Relaxed structures from a DFT study of the etch step (*O)3Si(OH) + H2O(g) + NH3(g) → (*O)2Si(OH)2 + *OH + NH3(g) (H2O breaking the Si-O back bond, with NH3 as the proton's relay) on α-cristobalite SiO2(101) with 4.9 single silanols per nm²

They can include metastable forms, forms that only their symmetry keeps from distorting, and reference structures, such as a clean host or a free molecule. Many lattices were held, and may come from another functional. Learned potentials proposed many of the starting structures, and made any amorphous part.

A slab (21 H, 1 N, 65 O and 32 Si atoms), relaxed in r2SCAN+rVV10 with the first 40 atoms held:
119
Lattice="12.8567 0 0 -2.0524 12.6918 0 0 0 25" pbc="T T F"
H 7.08 2.814 6
H 3.353 5.987 6
H -0.375 9.16 6
H 8.755 12.333 6
H 1.73 0.184 6.474
H 10.859 3.357 6.474
H 7.132 6.53 6.474
H 3.405 9.703 6.474
O 5.86 1.102 7.332
O 2.133 4.275 7.332
O 11.262 7.448 7.332
O 7.535 10.621 7.332
Si 6.589 2.542 7.355
Si 2.862 5.715 7.355
Si -0.866 8.888 7.355
Si 8.264 12.061 7.355
Si 2.254 0.295 7.843
O 9.267 0.518 7.774
Si 11.383 3.467 7.843
O 5.539 3.691 7.774
Si 7.656 6.64 7.843
O 1.812 6.864 7.774
Si 3.929 9.813 7.843
O 10.941 10.037 7.774
O 0 2.816 7.898
O 9.129 5.989 7.898
O 5.402 9.162 7.898
O 1.675 12.335 7.898
Si 5.232 0.017 8.345
O 2.383 1.84 8.29
Si 1.505 3.19 8.345
O 11.512 5.013 8.29
Si 10.634 6.363 8.345
O 7.785 8.186 8.29
Si 6.907 9.536 8.345
O 4.058 11.358 8.29
O 7.806 2.577 8.414
O 4.078 5.75 8.414
O 0.351 8.923 8.414
O 9.481 12.096 8.414
Si 10.784 11.241 8.846
Si 9.104 1.715 8.853
O 10.406 2.674 8.867
Si 5.379 4.895 8.859
O 6.685 5.845 8.865
Si 1.645 8.064 8.85
O 2.953 9.015 8.867
O -0.773 12.199 8.864
O 5.264 0.66 9.823
O 1.537 3.835 9.822
O 10.629 6.987 9.836
O 6.959 10.155 9.833
O 8.906 1.109 10.339
O 1.382 7.494 10.337
O 10.614 10.671 10.347
O 5.191 4.357 10.376
O 0.03 2.191 11.204
O 5.467 8.481 11.2
O 1.77 11.67 11.228
Si 4.605 0.397 11.266
Si 0.846 3.589 11.252
O 9.188 5.362 11.323
Si 9.982 6.775 11.297
Si 6.263 9.887 11.263
O 3.584 1.605 11.604
O -0.161 4.804 11.587
O 8.99 8.001 11.641
O 5.25 11.11 11.564
Si 9.372 1.318 11.877
Si 5.637 4.57 11.921
Si 1.916 7.676 11.855
Si -1.758 10.919 11.871
O 3.38 7.028 11.974
O 10.857 0.732 12.125
O 9.467 2.891 12.219
O 7.101 3.944 12.19
O -0.301 10.291 12.15
O -1.637 12.489 12.229
Si 12.396 1.147 12.349
O 2.058 9.237 12.251
O 5.763 0.405 12.395
O 1.995 3.57 12.393
Si 8.662 4.276 12.41
O 5.733 6.117 12.368
O 11.162 6.799 12.404
Si 4.88 7.502 12.369
O 7.397 9.897 12.424
Si 1.258 10.633 12.373
Si 3.33 2.725 12.744
Si -0.386 5.914 12.748
Si 5.02 12.201 12.739
O 8.34 0.518 12.835
O 0.892 6.899 12.844
Si 8.78 9.145 12.771
O 10.025 10.176 12.82
O 4.582 3.749 12.85
O -0.241 1.844 13.81
O 4.949 8.31 13.755
O 1.508 11.319 13.831
O 8.89 4.835 13.922
O 4.679 11.426 14.128
H 0.66 1.79 14.16
O 3.012 2.001 14.17
H 9.81 4.966 14.196
O -0.743 5.172 14.155
H 4.914 10.483 14.167
H 2.418 11.265 14.162
H 3.344 1.102 14.288
H -0.408 4.276 14.28
O 8.639 8.494 14.261
H 5.464 7.894 14.544
H 9.443 8.492 14.787
H 5.544 4.17 15.002
H 7.163 4.344 15.182
H 7.23 7.558 15.24
N 6.262 4.591 15.585
H 6.308 6.33 15.614
O 6.362 7.332 15.607
H 6.203 4.153 16.497

A slab (21 H, 1 N, 65 O and 32 Si atoms), relaxed in r2SCAN+rVV10 with the first 40 atoms held:
119
Lattice="12.8567 0 0 -2.0524 12.6918 0 0 0 25" pbc="T T F"
H 7.08 2.814 6
H 3.353 5.987 6
H -0.375 9.16 6
H 8.755 12.333 6
H 1.73 0.184 6.474
H 10.859 3.357 6.474
H 7.132 6.53 6.474
H 3.405 9.703 6.474
O 5.86 1.102 7.332
O 2.133 4.275 7.332
O 11.262 7.448 7.332
O 7.535 10.621 7.332
Si 6.589 2.542 7.355
Si 2.862 5.715 7.355
Si -0.866 8.888 7.355
Si 8.264 12.061 7.355
Si 2.254 0.295 7.843
O 9.267 0.518 7.774
Si 11.383 3.467 7.843
O 5.539 3.691 7.774
Si 7.656 6.64 7.843
O 1.812 6.864 7.774
Si 3.929 9.813 7.843
O 10.941 10.037 7.774
O 0 2.816 7.898
O 9.129 5.989 7.898
O 5.402 9.162 7.898
O 1.675 12.335 7.898
Si 5.232 0.017 8.345
O 2.383 1.84 8.29
Si 1.505 3.19 8.345
O 11.512 5.013 8.29
Si 10.634 6.363 8.345
O 7.785 8.186 8.29
Si 6.907 9.536 8.345
O 4.058 11.358 8.29
O 7.806 2.577 8.414
O 4.078 5.75 8.414
O 0.351 8.923 8.414
O 9.481 12.096 8.414
Si 9.11 1.72 8.849
O 10.408 2.68 8.866
Si 5.379 4.893 8.855
O 6.682 5.848 8.866
Si 1.65 8.065 8.856
O 2.954 9.02 8.865
Si 10.777 11.237 8.852
O -0.773 12.19 8.867
O 5.224 0.629 9.845
O 1.524 3.858 9.806
O 10.658 7.005 9.824
O 6.942 10.179 9.82
O 10.539 10.663 10.341
O 8.942 1.143 10.35
O 5.204 4.326 10.363
O 1.457 7.49 10.353
O 0.128 2.156 11.228
Si 0.864 3.599 11.248
O 9.171 5.364 11.236
O 5.459 8.529 11.223
Si 4.601 0.417 11.323
Si 9.977 6.772 11.26
Si 6.259 9.938 11.254
O 1.748 11.707 11.371
O -0.191 4.778 11.582
O 8.966 7.983 11.59
O 5.251 11.16 11.567
O 3.615 1.649 11.68
Si 9.431 1.374 11.877
Si 5.665 4.558 11.9
Si 1.919 7.7 11.894
Si 11.057 10.85 11.865
O -0.344 10.186 12.023
O 10.904 0.783 12.148
O 3.398 7.092 12.133
O 9.521 2.945 12.244
O 7.132 3.937 12.192
O -1.651 12.414 12.246
O 2.042 3.676 12.347
O 5.786 6.125 12.265
O 2.03 9.257 12.29
O 5.797 0.427 12.421
Si 12.466 1.121 12.374
Si 8.689 4.319 12.381
O 11.129 6.771 12.397
Si 4.936 7.497 12.368
O 7.41 9.956 12.389
Si 1.161 10.62 12.433
Si -0.404 5.9 12.735
Si 8.733 9.099 12.744
Si 5.079 12.255 12.749
O 8.374 0.605 12.83
Si 3.33 2.802 12.79
O 0.872 6.886 12.827
O 10.003 10.093 12.838
O 4.631 3.777 12.872
O -0.132 1.81 13.829
O 5.145 8.202 13.825
O 8.942 4.981 13.851
O 1.17 11.172 13.939
H 0.794 1.81 14.129
H 9.868 4.977 14.144
O -0.764 5.165 14.147
H 6.058 8.227 14.149
O 2.891 2.193 14.218
H 6.539 2.527 14.171
O 8.377 8.367 14.157
H 4.805 10.582 14.21
O 4.967 11.534 14.193
H -0.372 4.296 14.302
H 8.762 7.498 14.316
H 1.801 11.822 14.306
H 3.468 1.538 14.691
H 7.581 1.558 14.963
N 6.681 2.021 15.043
O 4.524 0.449 15.318
H 5.404 0.962 15.251
H 6.766 2.722 15.773
H 4.421 0.19 16.239

A slab (18 H, 65 O and 32 Si atoms), relaxed in r2SCAN+rVV10 with the first 40 atoms held:
115
Lattice="12.8567 0 0 -2.0524 12.6918 0 0 0 25" pbc="T T F"
H 7.08 2.814 6
H 3.353 5.987 6
H -0.375 9.16 6
H 8.755 12.333 6
H 1.73 0.184 6.474
H 10.859 3.357 6.474
H 7.132 6.53 6.474
H 3.405 9.703 6.474
O 5.86 1.102 7.332
O 2.133 4.275 7.332
O 11.262 7.448 7.332
O 7.535 10.621 7.332
Si 6.589 2.542 7.355
Si 2.862 5.715 7.355
Si -0.866 8.888 7.355
Si 8.264 12.061 7.355
Si 2.254 0.295 7.843
O 9.267 0.518 7.774
Si 11.383 3.467 7.843
O 5.539 3.691 7.774
Si 7.656 6.64 7.843
O 1.812 6.864 7.774
Si 3.929 9.813 7.843
O 10.941 10.037 7.774
O 0 2.816 7.898
O 9.129 5.989 7.898
O 5.402 9.162 7.898
O 1.675 12.335 7.898
Si 5.232 0.017 8.345
O 2.383 1.84 8.29
Si 1.505 3.19 8.345
O 11.512 5.013 8.29
Si 10.634 6.363 8.345
O 7.785 8.186 8.29
Si 6.907 9.536 8.345
O 4.058 11.358 8.29
O 7.806 2.577 8.414
O 4.078 5.75 8.414
O 0.351 8.923 8.414
O 9.481 12.096 8.414
Si 9.104 1.717 8.855
O 10.406 2.672 8.867
Si 5.379 4.893 8.852
O 6.68 5.848 8.864
Si 1.651 8.066 8.855
O 2.955 9.02 8.863
Si 10.783 11.239 8.856
O -0.773 12.196 8.863
O 5.273 0.66 9.824
O 1.512 3.85 9.815
O 10.638 7.016 9.82
O 6.952 10.165 9.825
O 8.892 1.121 10.351
O 5.192 4.309 10.35
O 1.447 7.508 10.357
O 10.612 10.678 10.361
H 5.284 11.922 11.034
O -0.03 2.265 11.233
Si 0.798 3.657 11.243
Si 6.222 9.93 11.244
Si 4.545 0.516 11.256
O 9.04 5.5 11.254
Si 9.924 6.859 11.254
O 5.48 8.493 11.271
O 1.764 11.767 11.305
O 3.45 1.699 11.463
O -0.193 4.895 11.54
O 5.096 11.079 11.466
O 8.971 8.125 11.553
Si 9.345 1.463 11.88
Si 5.62 4.526 11.897
Si 1.895 7.747 11.898
Si 11.051 10.96 11.9
O 9.519 3.056 12.085
O 10.792 0.828 12.196
O 7.092 3.927 12.208
O 3.36 7.126 12.155
O -0.332 10.385 12.207
O -1.723 12.541 12.215
O 5.713 6.082 12.289
O 2.012 9.315 12.257
O 5.662 0.745 12.384
Si 12.346 1.214 12.381
O 1.953 3.673 12.382
Si 8.64 4.382 12.361
O 11.074 6.832 12.395
Si 4.911 7.479 12.41
O 7.354 10.035 12.398
Si 1.232 10.717 12.427
Si 3.254 2.758 12.681
Si -0.446 5.978 12.722
Si 8.705 9.207 12.736
O 4.566 3.708 12.822
O 0.816 6.983 12.836
O 9.969 10.212 12.845
O 8.247 0.812 12.857
Si 6.786 0.637 13.546
O -0.241 1.895 13.837
O 8.912 4.969 13.851
O 5.108 8.152 13.871
H 4.973 11.149 13.87
O 1.489 11.375 13.895
O 2.89 1.993 14.071
O -0.801 5.211 14.116
O 8.364 8.458 14.139
H 0.67 1.828 14.161
H 9.831 4.946 14.157
H 6.011 8.216 14.21
H 2.399 11.343 14.231
H 3.325 1.157 14.282
H -0.399 4.349 14.276
O 4.584 11.908 14.32
H 6.242 2.632 14.374
H 8.861 7.669 14.378
O 6.492 1.754 14.674

A slab (18 H, 65 O and 32 Si atoms), relaxed in r2SCAN+rVV10 with the first 40 atoms held:
115
Lattice="12.8567 0 0 -2.0524 12.6918 0 0 0 25" pbc="T T F"
H 7.08 2.814 6
H 3.353 5.987 6
H -0.375 9.16 6
H 8.755 12.333 6
H 1.73 0.184 6.474
H 10.859 3.357 6.474
H 7.132 6.53 6.474
H 3.405 9.703 6.474
O 5.86 1.102 7.332
O 2.133 4.275 7.332
O 11.262 7.448 7.332
O 7.535 10.621 7.332
Si 6.589 2.542 7.355
Si 2.862 5.715 7.355
Si -0.866 8.888 7.355
Si 8.264 12.061 7.355
Si 2.254 0.295 7.843
O 9.267 0.518 7.774
Si 11.383 3.467 7.843
O 5.539 3.691 7.774
Si 7.656 6.64 7.843
O 1.812 6.864 7.774
Si 3.929 9.813 7.843
O 10.941 10.037 7.774
O 0 2.816 7.898
O 9.129 5.989 7.898
O 5.402 9.162 7.898
O 1.675 12.335 7.898
Si 5.232 0.017 8.345
O 2.383 1.84 8.29
Si 1.505 3.19 8.345
O 11.512 5.013 8.29
Si 10.634 6.363 8.345
O 7.785 8.186 8.29
Si 6.907 9.536 8.345
O 4.058 11.358 8.29
O 7.806 2.577 8.414
O 4.078 5.75 8.414
O 0.351 8.923 8.414
O 9.481 12.096 8.414
Si 9.104 1.716 8.858
O 10.405 2.674 8.862
Si 5.379 4.891 8.854
O 6.68 5.846 8.865
Si 1.649 8.065 8.855
O 2.956 9.026 8.877
Si 10.783 11.24 8.854
O -0.769 12.194 8.865
O 5.255 0.673 9.815
O 1.525 3.842 9.817
O 10.645 7.003 9.826
O 6.905 10.159 9.83
O 8.907 1.133 10.351
O 5.186 4.306 10.351
O 1.443 7.503 10.354
O 10.617 10.677 10.359
O 0.005 2.214 11.216
Si 0.821 3.612 11.245
O 5.624 8.313 11.217
Si 4.595 0.484 11.268
O 9.088 5.445 11.264
Si 9.954 6.815 11.269
Si 6.242 9.817 11.261
H 4.18 10.667 11.263
O 1.944 11.666 11.324
O 3.42 1.577 11.514
O -0.177 4.84 11.559
O 8.993 8.071 11.585
O 5.048 10.859 11.641
Si 9.37 1.411 11.881
Si 5.64 4.443 11.899
Si 1.928 7.694 11.89
Si 11.087 10.938 11.891
O 9.561 3.002 12.134
O 3.405 7.077 12.081
O -0.277 10.371 12.145
O 10.825 0.769 12.16
O 7.124 3.85 12.153
O -1.682 12.509 12.243
O 2.058 9.257 12.284
O 5.713 0.768 12.374
Si 12.368 1.176 12.37
O 1.98 3.617 12.38
Si 8.662 4.322 12.359
O 5.724 5.974 12.382
O 11.117 6.796 12.398
Si 4.958 7.391 12.387
O 7.393 10.008 12.379
Si 1.28 10.667 12.433
Si 3.259 2.68 12.701
Si -0.414 5.929 12.736
Si 8.74 9.181 12.743
O 4.595 3.596 12.807
O 0.864 6.921 12.835
O 10.022 10.168 12.839
O 8.303 0.747 12.879
Si 6.83 0.583 13.535
O -0.243 1.882 13.82
O 5.098 8.145 13.814
H 4.892 11.088 13.75
O 8.874 4.927 13.854
O 1.492 11.331 13.902
O 2.884 1.96 14.111
O -0.756 5.176 14.137
H 0.659 1.805 14.167
H 9.776 4.881 14.202
H 5.984 8.224 14.193
O 8.39 8.466 14.16
H 2.405 11.343 14.237
H 3.314 1.128 14.341
H -0.398 4.289 14.27
O 4.567 11.837 14.268
H 6.321 2.563 14.422
H 8.879 7.677 14.412
O 6.55 1.671 14.698

A slab (18 H, 65 O and 32 Si atoms), relaxed in r2SCAN+rVV10 with the first 40 atoms held:
115
Lattice="12.8567 0 0 -2.0524 12.6918 0 0 0 25" pbc="T T F"
H 7.08 2.814 6
H 3.353 5.987 6
H -0.375 9.16 6
H 8.755 12.333 6
H 1.73 0.184 6.474
H 10.859 3.357 6.474
H 7.132 6.53 6.474
H 3.405 9.703 6.474
O 5.86 1.102 7.332
O 2.133 4.275 7.332
O 11.262 7.448 7.332
O 7.535 10.621 7.332
Si 6.589 2.542 7.355
Si 2.862 5.715 7.355
Si -0.866 8.888 7.355
Si 8.264 12.061 7.355
Si 2.254 0.295 7.843
O 9.267 0.518 7.774
Si 11.383 3.467 7.843
O 5.539 3.691 7.774
Si 7.656 6.64 7.843
O 1.812 6.864 7.774
Si 3.929 9.813 7.843
O 10.941 10.037 7.774
O 0 2.816 7.898
O 9.129 5.989 7.898
O 5.402 9.162 7.898
O 1.675 12.335 7.898
Si 5.232 0.017 8.345
O 2.383 1.84 8.29
Si 1.505 3.19 8.345
O 11.512 5.013 8.29
Si 10.634 6.363 8.345
O 7.785 8.186 8.29
Si 6.907 9.536 8.345
O 4.058 11.358 8.29
O 7.806 2.577 8.414
O 4.078 5.75 8.414
O 0.351 8.923 8.414
O 9.481 12.096 8.414
Si 5.371 4.891 8.848
Si 9.104 1.719 8.853
O 10.407 2.673 8.868
O 6.682 5.838 8.869
Si 1.653 8.067 8.855
O 2.956 9.022 8.862
Si 10.782 11.24 8.856
O -0.771 12.194 8.863
O 5.304 0.664 9.819
O 1.518 3.842 9.819
O 10.654 6.971 9.841
O 6.95 10.156 9.831
O 8.889 1.135 10.35
O 5.106 4.303 10.33
O 1.47 7.522 10.362
O 10.607 10.69 10.365
H 5.244 11.803 11.11
Si 4.571 0.47 11.238
O 0.012 2.224 11.234
O 1.82 11.707 11.242
Si 0.832 3.624 11.259
O 9.105 5.449 11.335
Si 9.997 6.802 11.305
O 5.6 8.383 11.274
Si 6.27 9.856 11.265
O 3.448 1.619 11.452
O 5.099 10.951 11.538
O -0.157 4.851 11.59
O 9.044 8.071 11.598
Si 9.365 1.412 11.88
Si 5.616 4.44 11.855
Si 1.95 7.741 11.898
Si 11.082 10.943 11.897
O 7.095 3.802 11.981
O 10.82 0.769 12.134
O 3.418 7.111 12.122
O -0.293 10.357 12.147
O 9.52 2.991 12.195
Si 8.592 4.305 12.35
O 5.732 5.973 12.326
O 2.067 9.304 12.292
O -1.682 12.516 12.254
O 5.678 0.686 12.38
Si 12.36 1.181 12.372
O 2.001 3.612 12.384
O 11.149 6.77 12.437
Si 4.975 7.4 12.411
O 7.418 9.987 12.399
Si 1.264 10.696 12.387
Si 3.275 2.668 12.68
O 8.288 0.698 12.842
O 4.611 3.594 12.82
Si -0.351 5.942 12.783
O 0.882 6.985 12.838
Si 8.768 9.168 12.76
O 10.026 10.182 12.859
Si 6.82 0.646 13.527
O 12.538 1.88 13.834
O 8.689 4.938 13.844
O 1.475 11.436 13.831
O 5.17 8.078 13.871
H 4.963 11.183 13.988
H 3.165 0.922 14.101
O 2.978 1.872 14.067
H 0.577 1.881 14.2
H -0.662 4.275 14.238
O -0.465 5.218 14.221
H 6.075 8.146 14.204
O 8.428 8.442 14.175
H 2.368 11.4 14.208
H 5.896 2.511 14.285
H 8.965 7.688 14.441
O 4.587 11.973 14.395
O 6.621 1.917 14.512
H 8.48 4.355 14.581

A slab (18 H, 65 O and 32 Si atoms), relaxed in r2SCAN+rVV10 with the first 40 atoms held:
115
Lattice="12.8567 0 0 -2.0524 12.6918 0 0 0 25" pbc="T T F"
H 7.08 2.814 6
H 3.353 5.987 6
H -0.375 9.16 6
H 8.755 12.333 6
H 1.73 0.184 6.474
H 10.859 3.357 6.474
H 7.132 6.53 6.474
H 3.405 9.703 6.474
O 5.86 1.102 7.332
O 2.133 4.275 7.332
O 11.262 7.448 7.332
O 7.535 10.621 7.332
Si 6.589 2.542 7.355
Si 2.862 5.715 7.355
Si -0.866 8.888 7.355
Si 8.264 12.061 7.355
Si 2.254 0.295 7.843
O 9.267 0.518 7.774
Si 11.383 3.467 7.843
O 5.539 3.691 7.774
Si 7.656 6.64 7.843
O 1.812 6.864 7.774
Si 3.929 9.813 7.843
O 10.941 10.037 7.774
O 0 2.816 7.898
O 9.129 5.989 7.898
O 5.402 9.162 7.898
O 1.675 12.335 7.898
Si 5.232 0.017 8.345
O 2.383 1.84 8.29
Si 1.505 3.19 8.345
O 11.512 5.013 8.29
Si 10.634 6.363 8.345
O 7.785 8.186 8.29
Si 6.907 9.536 8.345
O 4.058 11.358 8.29
O 7.806 2.577 8.414
O 4.078 5.75 8.414
O 0.351 8.923 8.414
O 9.481 12.096 8.414
Si 9.104 1.717 8.855
O 10.406 2.672 8.867
Si 5.378 4.893 8.852
O 6.68 5.848 8.865
Si 1.651 8.066 8.855
O 2.955 9.02 8.864
Si 10.783 11.239 8.856
O -0.772 12.196 8.863
O 5.275 0.66 9.824
O 1.512 3.85 9.815
O 10.638 7.016 9.82
O 6.951 10.164 9.825
O 8.892 1.122 10.351
O 5.189 4.31 10.351
O 1.447 7.511 10.358
O 10.611 10.679 10.361
H 5.282 11.917 11.04
O -0.027 2.263 11.234
Si 0.801 3.655 11.244
Si 6.222 9.926 11.246
Si 4.546 0.513 11.254
O 9.041 5.498 11.253
Si 9.924 6.858 11.254
O 5.485 8.487 11.273
O 1.766 11.762 11.299
O 3.45 1.694 11.46
O -0.19 4.893 11.542
O 5.093 11.072 11.469
O 8.971 8.123 11.554
Si 9.345 1.462 11.881
Si 5.619 4.522 11.897
Si 1.895 7.748 11.9
Si 11.05 10.959 11.9
O 9.519 3.055 12.089
O 10.792 0.827 12.194
O 7.093 3.925 12.203
O 3.36 7.126 12.155
O -0.332 10.384 12.204
O -1.723 12.539 12.218
O 5.71 6.077 12.294
O 2.012 9.315 12.264
O 5.661 0.74 12.384
Si 12.347 1.213 12.381
O 1.956 3.67 12.383
Si 8.639 4.381 12.361
O 11.074 6.829 12.395
Si 4.911 7.476 12.412
O 7.356 10.034 12.398
Si 1.231 10.718 12.425
Si 3.254 2.75 12.68
Si -0.445 5.976 12.724
Si 8.705 9.205 12.737
O 4.568 3.699 12.823
O 0.816 6.983 12.837
O 9.97 10.21 12.845
O 8.247 0.808 12.855
Si 6.786 0.639 13.546
O -0.243 1.895 13.837
O 8.908 4.971 13.85
O 5.107 8.15 13.873
H 4.977 11.153 13.88
O 1.486 11.386 13.889
O 2.893 1.979 14.067
O -0.799 5.211 14.118
O 8.365 8.456 14.139
H 0.668 1.828 14.163
H 9.826 4.943 14.16
H 6.01 8.215 14.212
H 2.393 11.35 14.23
H 3.302 1.125 14.255
H -0.399 4.347 14.278
O 4.586 11.912 14.326
H 6.21 2.63 14.362
H 8.856 7.662 14.374
O 6.494 1.763 14.667

A slab (18 H, 65 O and 32 Si atoms), relaxed in r2SCAN+rVV10 with the first 40 atoms held:
115
Lattice="12.8567 0 0 -2.0524 12.6918 0 0 0 25" pbc="T T F"
H 7.08 2.814 6
H 3.353 5.987 6
H -0.375 9.16 6
H 8.755 12.333 6
H 1.73 0.184 6.474
H 10.859 3.357 6.474
H 7.132 6.53 6.474
H 3.405 9.703 6.474
O 5.86 1.102 7.332
O 2.133 4.275 7.332
O 11.262 7.448 7.332
O 7.535 10.621 7.332
Si 6.589 2.542 7.355
Si 2.862 5.715 7.355
Si -0.866 8.888 7.355
Si 8.264 12.061 7.355
Si 2.254 0.295 7.843
O 9.267 0.518 7.774
Si 11.383 3.467 7.843
O 5.539 3.691 7.774
Si 7.656 6.64 7.843
O 1.812 6.864 7.774
Si 3.929 9.813 7.843
O 10.941 10.037 7.774
O 0 2.816 7.898
O 9.129 5.989 7.898
O 5.402 9.162 7.898
O 1.675 12.335 7.898
Si 5.232 0.017 8.345
O 2.383 1.84 8.29
Si 1.505 3.19 8.345
O 11.512 5.013 8.29
Si 10.634 6.363 8.345
O 7.785 8.186 8.29
Si 6.907 9.536 8.345
O 4.058 11.358 8.29
O 7.806 2.577 8.414
O 4.078 5.75 8.414
O 0.351 8.923 8.414
O 9.481 12.096 8.414
Si 5.382 4.895 8.846
Si 9.102 1.716 8.858
O 10.406 2.669 8.868
O 6.68 5.853 8.861
Si 1.65 8.064 8.852
O 2.953 9.022 8.863
Si 10.782 11.237 8.855
O -0.773 12.195 8.864
O 5.25 0.642 9.836
O 1.511 3.832 9.825
O 10.648 7.033 9.812
O 6.966 10.181 9.817
O 5.213 4.311 10.338
O 1.456 7.471 10.339
O 8.877 1.125 10.36
O 10.605 10.668 10.356
H 5.314 11.975 10.929
O -0.057 2.264 11.244
O 9.073 5.508 11.244
Si 9.939 6.875 11.247
Si 6.222 9.977 11.231
Si 4.53 0.544 11.282
Si 0.792 3.644 11.254
O 5.43 8.57 11.253
O 5.144 11.173 11.441
O 1.724 11.812 11.377
O 3.483 1.765 11.493
O -0.188 4.898 11.539
O 8.971 8.13 11.549
Si 9.344 1.476 11.886
Si 5.656 4.581 11.873
Si 1.912 7.738 11.873
Si 11.047 10.946 11.894
O 9.541 3.067 12.073
O 3.378 7.122 12.147
O 10.78 0.813 12.195
O 7.116 3.961 12.182
O 5.782 6.153 12.201
O 2.023 9.316 12.169
O -0.345 10.352 12.2
O -1.725 12.529 12.199
O 5.669 0.75 12.395
Si 12.337 1.195 12.379
O 1.916 3.638 12.42
Si 8.661 4.394 12.35
O 11.092 6.855 12.386
Si 4.925 7.51 12.379
O 7.345 10.041 12.397
Si 1.217 10.69 12.44
Si 3.297 2.84 12.706
Si -0.432 5.992 12.711
Si 8.695 9.209 12.731
O 4.549 3.858 12.795
O 0.837 6.988 12.827
O 9.956 10.216 12.845
O 8.255 0.873 12.909
Si 6.786 0.6 13.539
O 8.951 4.976 13.842
H 5.022 11.098 13.819
O -0.258 1.848 13.85
O 5.133 8.157 13.852
O 1.451 11.209 13.955
O 3.076 2.114 14.141
H 9.883 4.983 14.113
O -0.797 5.237 14.111
O 8.35 8.453 14.131
H 0.631 1.729 14.212
H 6.042 8.21 14.179
H -0.358 4.397 14.294
H 8.828 7.646 14.347
H 2.365 11.268 14.264
O 4.644 11.849 14.288
O 6.35 1.715 14.642
H 3.875 1.848 14.613
H 6.873 1.791 15.443

A slab (18 H, 65 O and 32 Si atoms), relaxed in r2SCAN+rVV10 with the first 40 atoms held:
115
Lattice="12.8567 0 0 -2.0524 12.6918 0 0 0 25" pbc="T T F"
H 7.08 2.814 6
H 3.353 5.987 6
H -0.375 9.16 6
H 8.755 12.333 6
H 1.73 0.184 6.474
H 10.859 3.357 6.474
H 7.132 6.53 6.474
H 3.405 9.703 6.474
O 5.86 1.102 7.332
O 2.133 4.275 7.332
O 11.262 7.448 7.332
O 7.535 10.621 7.332
Si 6.589 2.542 7.355
Si 2.862 5.715 7.355
Si -0.866 8.888 7.355
Si 8.264 12.061 7.355
Si 2.254 0.294 7.843
O 9.266 0.518 7.774
Si 11.383 3.467 7.843
O 5.539 3.691 7.774
Si 7.656 6.64 7.843
O 1.812 6.864 7.774
Si 3.929 9.813 7.843
O 10.942 10.037 7.774
O 0 2.816 7.898
O 9.129 5.989 7.898
O 5.402 9.162 7.898
O 1.675 12.335 7.898
Si 5.232 0.017 8.345
O 2.383 1.84 8.29
Si 1.505 3.19 8.345
O 11.512 5.013 8.29
Si 10.634 6.363 8.345
O 7.785 8.186 8.29
Si 6.907 9.536 8.345
O 4.058 11.358 8.29
O 7.806 2.577 8.414
O 4.078 5.75 8.414
O 0.351 8.923 8.414
O 9.48 12.096 8.414
Si 5.382 4.895 8.848
Si 9.102 1.715 8.857
O 10.405 2.669 8.868
O 6.679 5.853 8.863
Si 1.651 8.065 8.853
O 2.954 9.022 8.864
Si 10.783 11.239 8.855
O -0.773 12.197 8.864
O 5.247 0.664 9.823
O 1.513 3.845 9.82
O 10.636 7.023 9.818
O 6.957 10.182 9.818
O 5.225 4.306 10.344
O 1.459 7.481 10.345
O 8.884 1.109 10.353
O 10.615 10.67 10.357
H 5.312 11.991 10.989
Si 6.222 9.984 11.239
Si 4.544 0.564 11.274
O -0.054 2.294 11.25
Si 0.795 3.672 11.251
O 9.034 5.546 11.284
Si 9.929 6.896 11.258
O 5.441 8.571 11.272
O 1.753 11.826 11.379
O 3.478 1.77 11.493
O -0.179 4.928 11.536
O 5.133 11.168 11.46
O 8.987 8.17 11.552
Si 9.354 1.485 11.871
Si 5.653 4.578 11.881
Si 1.914 7.755 11.878
Si 11.065 10.969 11.889
O 9.536 3.083 12.011
O 10.791 0.832 12.193
O 7.107 3.958 12.243
O 5.767 6.148 12.208
O 3.375 7.13 12.157
O 2.033 9.332 12.174
O -0.327 10.379 12.201
O -1.708 12.555 12.173
O 5.704 0.798 12.355
Si 12.348 1.214 12.378
O 1.932 3.674 12.407
Si 8.665 4.395 12.363
O 11.085 6.866 12.393
Si 4.923 7.514 12.393
O 7.354 10.064 12.394
Si 1.236 10.712 12.444
Si 3.286 2.84 12.706
Si -0.432 6.013 12.716
Si 8.711 9.249 12.734
O 4.566 3.83 12.816
O 0.832 7.015 12.834
O 9.974 10.252 12.849
O 8.264 0.9 12.9
Si 6.79 0.687 13.544
O -0.243 1.85 13.853
O 8.96 4.904 13.875
O 5.13 8.144 13.871
H 4.933 11.196 13.854
O 1.47 11.241 13.955
O 3.014 2.116 14.133
H 9.891 4.935 14.144
O -0.795 5.256 14.114
O 8.362 8.511 14.141
H 0.647 1.732 14.213
H 6.038 8.218 14.197
H -0.32 4.447 14.333
H 2.383 11.332 14.262
O 4.574 11.96 14.319
H 6.519 2.717 14.414
H 8.956 7.834 14.477
H 3.767 1.752 14.612
O 6.433 1.795 14.674
